Relaxed structures from a DFT study of a vacancy of Sn beside a vacancy of S in free-standing monolayer 1T-SnS2

They can include metastable forms and reference structures, such as a clean host or a free molecule. Learned potentials proposed many of the starting structures, and made any amorphous part.

A slab (S71Sn35, charge +2), relaxed in rev-vdW-DF2:
106
Lattice="22.0974 0 0 -11.0487 19.1369 0 0 0 19" pbc="T T F"
S 16.424 1.132 7.799
S -0.022 4.192 7.833
S 3.83 4.327 7.782
S 18.255 4.334 7.763
S 14.648 4.292 7.918
S -1.858 7.449 7.9
S 1.859 7.451 7.896
S 5.557 7.479 7.932
S 16.532 7.486 7.934
S 9.272 13.759 7.925
S 5.538 1.029 7.988
S 9.188 1.052 8.006
S 12.832 1.067 7.96
S 7.392 4.249 7.956
S 11.017 4.262 7.971
S 9.212 7.453 7.969
S 12.861 7.466 7.973
S -3.683 10.644 7.996
S 0.008 10.642 7.973
S 7.382 10.643 7.974
S 11.063 10.639 8.009
S 3.702 10.651 7.979
S 14.722 10.654 8.015
S -1.837 13.822 8.024
S 1.859 13.83 8.002
S 5.563 13.842 7.995
S -3.703 16.997 8.043
S -0.006 17.007 8.014
S 3.694 17.019 7.97
S 7.472 17.032 8.002
S 1.8 1.022 8.067
S -5.53 13.828 8.068
S 12.884 13.858 8.097
S -7.46 16.947 8.139
S 20.374 0.993 8.231
S 11.036 17.473 8.672
Sn 2.035 3.224 9.077
Sn 20.035 3.261 9.105
Sn 18.247 0.189 9.175
Sn 0.001 6.358 9.324
Sn 14.668 0.022 9.415
Sn 5.571 3.189 9.428
Sn 12.837 3.203 9.445
Sn 16.46 3.256 9.373
Sn 3.708 6.397 9.368
Sn 7.369 6.384 9.44
Sn 14.695 6.406 9.435
Sn 18.379 6.414 9.367
Sn -1.828 9.562 9.445
Sn 1.842 9.563 9.436
Sn 9.222 15.747 9.368
Sn 7.357 -0.001 9.509
Sn 11.022 0.002 9.488
Sn 3.649 0.064 9.459
Sn 9.201 3.188 9.477
Sn 11.032 6.38 9.471
Sn -5.515 9.563 9.472
Sn 5.526 9.565 9.455
Sn 9.206 9.552 9.47
Sn 12.892 9.552 9.497
Sn -3.658 12.748 9.52
Sn 7.353 12.721 9.467
Sn 11.084 12.694 9.538
Sn 0.01 12.754 9.493
Sn 3.683 12.763 9.483
Sn -1.832 15.941 9.517
Sn 1.84 15.948 9.488
Sn 5.525 15.974 9.453
Sn -7.317 12.706 9.551
Sn -5.492 15.945 9.566
Sn -9.09 15.8 9.726
S 11.108 18.445 10.54
S 1.802 5.175 10.746
S 18.342 2.194 10.795
S -1.832 5.178 10.764
S 5.638 18.161 10.841
S 14.716 2.14 10.894
S 3.646 2.227 10.875
S 5.501 5.326 10.89
S 12.885 5.32 10.939
S 16.569 5.331 10.874
S 0.005 8.43 10.887
S -3.656 8.452 10.923
S 3.666 8.469 10.913
S 7.356 8.509 10.944
S 7.424 14.949 10.942
S 7.349 2.142 10.97
S 11.041 2.134 10.965
S 9.188 5.324 10.951
S 11.037 8.506 10.968
S 14.739 8.494 10.959
S -5.485 11.641 11.01
S -1.815 11.658 10.975
S 1.855 11.674 10.958
S 5.533 11.704 10.964
S 9.191 11.704 10.967
S 12.907 11.669 11.023
S -3.652 14.87 11.024
S 0.027 14.878 10.988
S 3.725 14.913 10.961
S 10.996 14.874 11.042
S -5.574 18.088 10.999
S -1.845 18.074 10.995
S 1.87 18.085 10.958
S -7.273 14.784 11.125
S -9.096 17.997 11.237

A slab (S71Sn35, charge +1, net moment 1 μB), relaxed in r2SCAN+rVV10:
106
Lattice="21.931 0 0 -10.9655 18.9928 0 0 0 19" pbc="T T F"
S 16.269 1.125 7.828
S -0.011 4.15 7.842
S 3.834 4.322 7.806
S 18.114 4.29 7.775
S -1.846 7.382 7.921
S 1.848 7.389 7.923
S 5.525 1.036 8.015
S 12.736 1.058 8.018
S 7.358 4.238 8.009
S 10.944 4.244 8.034
S 14.534 4.265 7.967
S 5.534 7.444 7.989
S 12.761 7.429 8.046
S 16.404 7.423 7.975
S 0.003 10.549 8.003
S -3.661 10.554 8.032
S 3.67 10.565 8.028
S 1.835 13.71 8.044
S 3.654 16.876 8.034
S 1.83 1.052 8.052
S 9.132 1.052 8.056
S 9.152 7.429 8.057
S 7.343 10.606 8.093
S 10.963 10.61 8.137
S 14.606 10.576 8.08
S -5.49 13.713 8.111
S -1.828 13.71 8.057
S 5.511 13.718 8.083
S -3.659 16.87 8.08
S -0.008 16.878 8.059
S 7.341 16.873 8.055
S 20.193 0.955 8.152
S 12.776 13.743 8.191
S 9.185 13.793 8.222
S -7.366 16.819 8.178
S 11.106 17.288 8.654
Sn 18.1 0.129 9.126
Sn 2.05 3.208 9.068
Sn 19.892 3.19 9.061
Sn -0.001 6.29 9.319
Sn 5.546 3.172 9.444
Sn 16.348 3.207 9.38
Sn 18.247 6.344 9.37
Sn 3.691 6.356 9.383
Sn 7.31 0 9.53
Sn 10.945 -0.001 9.522
Sn 14.561 0.003 9.455
Sn 3.635 0.064 9.451
Sn 9.143 3.171 9.513
Sn 12.75 3.178 9.481
Sn 10.954 6.347 9.525
Sn 7.325 6.352 9.487
Sn 14.589 6.356 9.467
Sn -5.477 9.489 9.498
Sn -1.818 9.479 9.453
Sn 1.827 9.484 9.45
Sn 5.488 9.509 9.504
Sn -3.638 12.65 9.534
Sn 0.005 12.651 9.505
Sn 3.654 12.664 9.52
Sn -1.82 15.818 9.534
Sn 1.821 15.819 9.512
Sn 5.485 15.84 9.521
Sn 9.139 9.513 9.57
Sn 12.79 9.502 9.559
Sn -7.275 12.626 9.595
Sn 7.299 12.668 9.604
Sn -5.452 15.831 9.581
Sn 10.977 12.655 9.684
Sn -9.042 15.703 9.763
Sn 9.127 15.788 9.77
S 11.084 18.343 10.461
S 18.24 2.129 10.742
S -1.814 5.103 10.722
S 1.791 5.125 10.724
S 14.616 2.123 10.901
S 3.642 2.216 10.856
S 5.462 5.287 10.894
S 16.463 5.267 10.865
S 0 8.344 10.87
S -3.622 8.369 10.912
S 3.623 8.388 10.917
S 5.575 18.042 10.858
S 7.306 2.131 10.973
S 10.965 2.12 10.981
S 9.126 5.285 10.977
S 12.8 5.278 10.959
S 7.292 8.436 10.988
S 10.966 8.435 11.02
S 14.645 8.418 10.976
S -5.435 11.551 11.016
S -1.806 11.559 10.964
S 1.821 11.571 10.958
S 5.447 11.58 11.01
S -3.621 14.757 11.019
S 0.008 14.757 10.986
S 3.646 14.793 10.981
S -1.828 17.938 11
S 1.841 17.949 10.973
S -5.508 17.97 10.994
S 9.116 11.599 11.085
S 12.836 11.569 11.076
S -7.198 14.7 11.131
S 7.173 14.733 11.117
S 11.057 14.711 11.225
S -8.985 17.933 11.213

A slab (S71Sn35, charge +1, net moment 1 μB), relaxed in rev-vdW-DF2:
106
Lattice="22.0974 0 0 -11.0487 19.1369 0 0 0 19" pbc="T T F"
S 16.397 1.142 7.796
S -0.016 4.191 7.83
S 18.256 4.329 7.76
S 3.857 4.351 7.794
S 14.644 4.301 7.941
S -1.859 7.442 7.91
S 1.862 7.447 7.91
S 5.557 1.039 8.006
S 9.195 1.058 8.036
S 12.83 1.068 7.987
S 7.406 4.265 7.989
S 11.023 4.274 8.008
S 5.569 7.493 7.966
S 9.218 7.474 8.023
S 12.86 7.479 8.016
S 16.532 7.481 7.957
S -3.686 10.637 8.018
S 0.003 10.632 7.987
S 3.695 10.644 8
S 7.394 10.673 8.044
S -1.842 13.816 8.04
S 1.847 13.814 8.014
S 5.551 13.821 8.03
S -0.012 17.008 8.034
S 3.682 17.01 7.992
S 7.393 17.019 7.994
S 1.828 1.048 8.056
S 11.051 10.676 8.089
S 14.724 10.656 8.053
S -5.528 13.817 8.093
S 9.259 13.848 8.123
S -3.691 16.999 8.065
S 20.37 0.96 8.181
S 12.881 13.847 8.152
S -7.43 16.948 8.165
S 11.201 17.466 8.627
Sn 18.235 0.141 9.118
Sn 2.058 3.233 9.075
Sn 20.041 3.226 9.076
Sn 0.001 6.345 9.328
Sn 14.671 0.007 9.436
Sn 5.583 3.195 9.45
Sn 16.468 3.238 9.375
Sn 3.717 6.404 9.388
Sn 18.385 6.398 9.376
Sn 7.362 -0.001 9.534
Sn 11.027 0 9.515
Sn 3.659 0.063 9.468
Sn 9.209 3.194 9.51
Sn 12.844 3.203 9.473
Sn 7.377 6.398 9.481
Sn 11.036 6.392 9.514
Sn 14.699 6.406 9.463
Sn -5.518 9.563 9.498
Sn -1.83 9.555 9.46
Sn 1.843 9.559 9.451
Sn 5.53 9.579 9.492
Sn 9.207 9.579 9.544
Sn 12.888 9.57 9.545
Sn -3.664 12.747 9.539
Sn 0.008 12.75 9.504
Sn 3.685 12.762 9.502
Sn -1.833 15.939 9.535
Sn 1.838 15.941 9.5
Sn 5.53 15.963 9.484
Sn -7.328 12.719 9.587
Sn 11.065 12.738 9.644
Sn 7.357 12.756 9.557
Sn -5.496 15.949 9.587
Sn 9.211 15.876 9.652
Sn -9.111 15.813 9.757
S 11.162 18.497 10.464
S 18.366 2.154 10.763
S -1.828 5.149 10.753
S 1.803 5.167 10.752
S 14.724 2.137 10.909
S 3.666 2.236 10.884
S 5.505 5.329 10.916
S 16.582 5.312 10.884
S -3.652 8.436 10.937
S 0.003 8.415 10.896
S 3.655 8.457 10.936
S 5.622 18.176 10.853
S 7.358 2.148 10.995
S 11.049 2.135 10.993
S 9.195 5.326 10.989
S 12.894 5.318 10.971
S 7.352 8.502 10.993
S 11.044 8.498 11.022
S 14.752 8.482 10.99
S -5.48 11.639 11.036
S -1.816 11.652 10.988
S 1.843 11.666 10.971
S 5.503 11.682 11.005
S -3.646 14.869 11.042
S 0.016 14.872 11
S 3.692 14.909 10.978
S -5.55 18.103 11.022
S -1.839 18.074 11.018
S 1.862 18.087 10.979
S 9.184 11.69 11.065
S 12.924 11.658 11.076
S -7.261 14.802 11.149
S 7.263 14.862 11.075
S 11.116 14.817 11.202
S -9.07 18.062 11.24

A slab (S71Sn35), relaxed in rev-vdW-DF2:
106
Lattice="22.0974 0 0 -11.0487 19.1369 0 0 0 19" pbc="T T F"
S 20.15 1.175 7.412
S 18.229 4.427 7.596
S 16.5 1.049 7.732
S 0.112 4.235 7.78
S -1.851 7.503 7.838
S 7.43 16.842 7.835
S 14.668 4.275 7.872
S 1.886 7.44 7.926
S 16.512 7.537 7.909
S 3.663 16.978 7.903
S 12.852 1.054 7.95
S 3.819 4.266 7.95
S 11.025 4.252 8.01
S 5.553 7.441 8.002
S 9.211 7.444 8.034
S 12.864 7.476 8.003
S 3.692 10.617 7.995
S 7.374 10.607 8.023
S -3.714 10.691 8.002
S 0 10.651 7.968
S 9.243 13.73 8.031
S 1.83 13.809 7.988
S 5.534 13.772 7.979
S -0.036 17.003 8.02
S 9.16 1.048 8.083
S 7.375 4.224 8.075
S 11.061 10.66 8.088
S 14.684 10.728 8.078
S -1.874 13.842 8.052
S -3.755 17.008 8.146
S 5.414 1.016 8.241
S -5.575 13.9 8.159
S 12.83 14.02 8.293
S -7.506 17.057 8.357
S 1.563 0.997 8.585
S 10.853 17.474 8.647
Sn 20.086 3.227 8.729
Sn 18.57 0.024 8.972
Sn 16.565 3.17 9.223
Sn 2.036 3.219 9.323
Sn -0.025 6.359 9.286
Sn 18.393 6.412 9.282
Sn 3.734 19.133 9.345
Sn 12.903 3.178 9.428
Sn 14.731 6.38 9.407
Sn -1.853 9.58 9.419
Sn 1.827 9.559 9.446
Sn 5.521 15.963 9.376
Sn 9.231 3.176 9.547
Sn 3.706 6.378 9.45
Sn 7.381 6.368 9.519
Sn 11.059 6.371 9.504
Sn -5.538 9.599 9.479
Sn 5.521 9.551 9.496
Sn 9.215 9.559 9.532
Sn 12.893 9.572 9.547
Sn 7.346 12.714 9.502
Sn -0.013 12.765 9.491
Sn 3.672 12.754 9.472
Sn 9.145 15.793 9.484
Sn 1.837 15.949 9.456
Sn 0.012 19.131 9.498
Sn 5.58 3.151 9.614
Sn -7.383 12.805 9.643
Sn -3.704 12.784 9.558
Sn 11.069 12.753 9.635
Sn -1.861 15.958 9.56
Sn -3.711 19.131 9.629
Sn -5.569 15.995 9.722
Sn 3.519 0.017 9.919
Sn -9.213 16.064 10.041
S 9.72 18.217 10.311
S 18.596 2.116 10.521
S -1.853 5.131 10.588
S 5.736 18.145 10.706
S 14.838 2.125 10.823
S 1.749 5.23 10.837
S 16.628 5.254 10.773
S 12.94 5.295 10.931
S -3.66 8.437 10.877
S -0.023 8.431 10.864
S 3.707 14.91 10.916
S 1.944 18.085 10.911
S 11.123 2.126 10.981
S 9.233 5.323 11.01
S 5.514 5.351 10.996
S 3.644 8.471 10.953
S 7.355 8.5 10.998
S 11.054 8.483 11.013
S 14.76 8.461 10.961
S -5.499 11.642 11.041
S -1.829 11.657 10.969
S 1.836 11.673 10.952
S 5.497 11.679 10.98
S 9.164 11.674 11.033
S 0.031 14.88 10.983
S 7.299 14.891 10.961
S -1.767 18.076 11.041
S 7.434 2.154 11.097
S 3.696 2.297 11.146
S 12.885 11.652 11.1
S -3.65 14.869 11.09
S 10.879 14.858 11.162
S -5.439 18.102 11.203
S -7.313 14.789 11.255
S -8.955 17.957 11.588

A slab (S71Sn35, charge -1, net moment 1 μB), relaxed in rev-vdW-DF2:
106
Lattice="22.0974 0 0 -11.0487 19.1369 0 0 0 19" pbc="T T F"
S 20.182 1.122 7.581
S 18.235 4.402 7.602
S 0.073 4.23 7.738
S 16.523 1.041 7.783
S -1.856 7.487 7.801
S 7.389 16.902 7.834
S 12.855 1.055 7.922
S 3.83 4.284 7.851
S 14.67 4.27 7.854
S 1.88 7.442 7.862
S 5.556 7.454 7.936
S 16.518 7.521 7.868
S 0.001 10.642 7.912
S 3.691 10.62 7.938
S -3.705 10.672 7.944
S 1.831 13.806 7.94
S 5.528 13.784 7.939
S 3.664 16.978 7.887
S 9.173 1.05 8.017
S 7.385 4.234 8
S 11.029 4.254 7.962
S 9.213 7.453 7.977
S 12.865 7.475 7.953
S 7.376 10.626 7.976
S 11.054 10.666 8.029
S 14.7 10.701 8.01
S -1.863 13.831 7.989
S 9.229 13.788 8.023
S -0.026 16.998 7.968
S 5.444 1.025 8.128
S -5.55 13.875 8.067
S -3.728 16.998 8.062
S 12.861 13.941 8.168
S -7.43 17.047 8.205
S 11.054 17.12 8.287
S 1.6 0.993 8.412
Sn 20.067 3.214 8.788
Sn 7.524 19.127 9.146
Sn 2.039 3.203 9.192
Sn 16.549 3.16 9.239
Sn -0.018 6.348 9.236
Sn 18.387 6.401 9.255
Sn 3.724 19.127 9.341
Sn 12.894 3.179 9.399
Sn 3.708 6.377 9.374
Sn 14.724 6.384 9.37
Sn -5.54 9.594 9.425
Sn -1.85 9.572 9.368
Sn 1.833 9.558 9.386
Sn 5.53 9.565 9.436
Sn -0.008 12.761 9.434
Sn 3.683 12.761 9.422
Sn 1.845 15.947 9.415
Sn 5.547 15.967 9.362
Sn 0.007 19.126 9.45
Sn 5.577 3.146 9.516
Sn 9.225 3.177 9.484
Sn 7.381 6.375 9.452
Sn 11.054 6.38 9.452
Sn 9.215 9.579 9.478
Sn 12.888 9.588 9.485
Sn -3.705 12.78 9.486
Sn 7.367 12.754 9.464
Sn 9.206 15.925 9.49
Sn -1.86 15.954 9.494
Sn -3.713 19.123 9.541
Sn -7.386 12.807 9.556
Sn 11.061 12.79 9.571
Sn -5.578 15.988 9.621
Sn -9.269 16.082 9.811
Sn -7.531 19.134 9.768
S 18.524 2.178 10.593
S -1.839 5.145 10.581
S 1.767 5.206 10.75
S 9.317 18.151 10.661
S 14.791 2.135 10.822
S 16.609 5.279 10.756
S -3.658 8.437 10.833
S -0.015 8.427 10.81
S 5.628 18.127 10.76
S 11.098 2.128 10.934
S 5.512 5.341 10.914
S 9.223 5.324 10.948
S 12.923 5.305 10.891
S 3.648 8.463 10.885
S 7.353 8.496 10.937
S 14.752 8.47 10.909
S -1.829 11.654 10.909
S 1.837 11.666 10.895
S 5.499 11.674 10.926
S 0.024 14.874 10.928
S 3.696 14.898 10.88
S 7.313 14.883 10.922
S 1.903 18.082 10.882
S 7.421 2.153 11.014
S 3.687 2.28 11.021
S 11.052 8.486 10.955
S -5.496 11.642 10.971
S 9.174 11.669 10.985
S 12.889 11.652 11.027
S -3.655 14.868 11.01
S -1.782 18.074 10.976
S -7.332 14.81 11.12
S 10.949 14.835 11.118
S -5.446 18.108 11.096
S -8.945 17.934 11.419

A slab (S71Sn35, charge -2), relaxed in rev-vdW-DF2:
106
Lattice="22.0974 0 0 -11.0487 19.1369 0 0 0 19" pbc="T T F"
S 0.001 4.225 7.802
S 3.847 4.331 7.793
S 18.251 4.331 7.791
S -1.868 7.454 7.884
S 1.869 7.453 7.884
S 5.504 1.038 8.031
S 16.593 1.038 8.028
S 9.209 1.054 8.017
S 12.888 1.054 8.016
S 7.406 4.253 7.986
S 11.048 4.256 8.013
S 14.691 4.253 7.984
S 5.563 7.477 7.953
S 9.221 7.464 8.01
S 12.876 7.464 8.009
S 16.535 7.477 7.951
S -3.693 10.637 7.982
S 0 10.63 7.955
S 3.693 10.637 7.982
S 7.373 10.648 8.028
S 14.724 10.648 8.027
S -5.522 13.831 8.032
S -1.842 13.809 8.004
S 1.841 13.809 8.003
S 5.522 13.831 8.032
S 11.05 16.871 8.048
S -3.69 16.983 8.018
S 0 16.992 8.006
S 3.689 16.982 8.017
S 7.373 17.021 8.05
S 1.742 1.02 8.117
S 20.351 1.021 8.109
S 11.049 10.663 8.051
S 9.198 13.847 8.105
S 12.9 13.848 8.105
S -7.373 17.022 8.053
Sn 2.04 3.192 9.069
Sn 20.057 3.192 9.066
Sn 0 6.338 9.29
Sn 16.527 3.145 9.448
Sn 3.713 6.381 9.37
Sn 18.385 6.381 9.369
Sn -1.843 9.56 9.421
Sn 1.843 9.56 9.422
Sn 5.571 3.145 9.451
Sn 9.216 3.179 9.496
Sn 12.881 3.179 9.495
Sn 7.382 6.385 9.463
Sn 11.049 6.39 9.497
Sn 14.716 6.385 9.462
Sn 5.54 9.582 9.472
Sn 9.216 9.604 9.515
Sn 12.881 9.604 9.515
Sn 16.558 9.582 9.472
Sn -7.39 12.8 9.537
Sn -3.702 12.772 9.49
Sn 0 12.757 9.474
Sn 3.702 12.772 9.49
Sn 7.39 12.8 9.537
Sn -1.856 15.946 9.494
Sn 1.856 15.946 9.494
Sn -5.582 15.976 9.54
Sn 5.582 15.976 9.538
Sn -3.713 19.116 9.49
Sn 0 19.118 9.492
Sn 3.712 19.116 9.488
Sn 11.049 12.836 9.563
Sn -9.295 16.097 9.612
Sn 9.296 16.097 9.61
Sn -7.526 19.117 9.589
Sn 7.526 19.117 9.584
S -1.803 5.171 10.726
S 1.803 5.172 10.728
S 3.656 2.246 10.901
S 18.442 2.246 10.897
S 5.51 5.318 10.894
S 16.588 5.317 10.892
S -3.653 8.446 10.905
S 0 8.423 10.856
S 3.653 8.446 10.906
S -1.834 11.655 10.94
S 1.834 11.656 10.94
S 7.384 2.144 10.98
S 11.049 2.126 10.982
S 14.714 2.144 10.978
S 9.205 5.32 10.97
S 12.893 5.32 10.969
S 7.355 8.489 10.967
S 11.049 8.492 10.991
S 14.742 8.488 10.966
S -5.498 11.655 10.982
S 5.498 11.655 10.982
S 9.208 11.669 11.031
S 12.889 11.669 11.031
S -7.344 14.855 11.027
S -3.671 14.876 10.986
S 0 14.869 10.966
S 3.671 14.876 10.985
S 7.344 14.856 11.026
S -5.478 18.111 10.998
S -1.826 18.073 10.974
S 1.827 18.073 10.973
S 5.478 18.111 10.995
S 11.048 14.86 11.117
S -8.991 17.976 11.209
S 8.991 17.978 11.205
